Relaxed structures: Im-3m Na(100) on Pm-3m BaSnO3(100)

1 cell of Na(100) on 1 of BaSnO3(100), with [010] along [010]; the film is strained by −1.4% and −1.4% in the plane and +2.5% along its normal. The learned potential PET-MAD placed the film on the substrate, for up to three pairs of terminations. DFT then relaxed up to 6 Å on each side of the interface, with the rest of the substrate held and the rest of the film rigid, and the same atoms of each slab alone.

The interface (Ba5Na6O15Sn5), relaxed in r2SCAN+rVV10:
31
Lattice="4.1233 0 0 0 4.1233 0 0 0 44.8" pbc="T T F"
O 2.059 2.06 6.962
Ba 0.001 4.122 7.086
O 0 2.06 9.023
Sn 2.061 2.059 9.001
O 2.062 4.122 9.023
O 2.061 2.062 11.072
Ba 4.121 4.12 11.101
O 2.062 0 13.135
O 0 2.062 13.135
Sn 2.062 2.062 13.135
Ba 0 0 15.197
O 2.062 2.062 15.197
O 2.062 0 17.258
O 0 2.062 17.258
Sn 2.062 2.062 17.258
Ba 0 0 19.32
O 2.062 2.062 19.32
O 2.063 0 21.398
O 0.001 2.062 21.398
Sn 2.063 2.062 21.381
Ba 0.002 0.001 23.429
O 2.063 2.062 23.451
Sn 2.064 2.063 25.523
O 2.065 0.001 25.601
O 0.003 2.063 25.601
Na 0.004 0.002 26.874
Na 2.08 2.068 29.259
Na 0.024 0.009 31.466
Na 2.089 2.071 33.736
Na 0.019 4.122 35.864
Na 2.082 2.065 38.024

The strained slab of Im-3m Na(100) alone (Na6), relaxed in r2SCAN+rVV10:
6
Lattice="4.1233 0 0 0 4.1233 0 0 0 24" pbc="T T F"
Na 0.04 0.012 6.566
Na 2.101 2.074 8.72
Na 0.038 0.012 10.895
Na 2.1 2.076 13.075
Na 0.03 0.004 15.202
Na 2.093 2.069 17.363
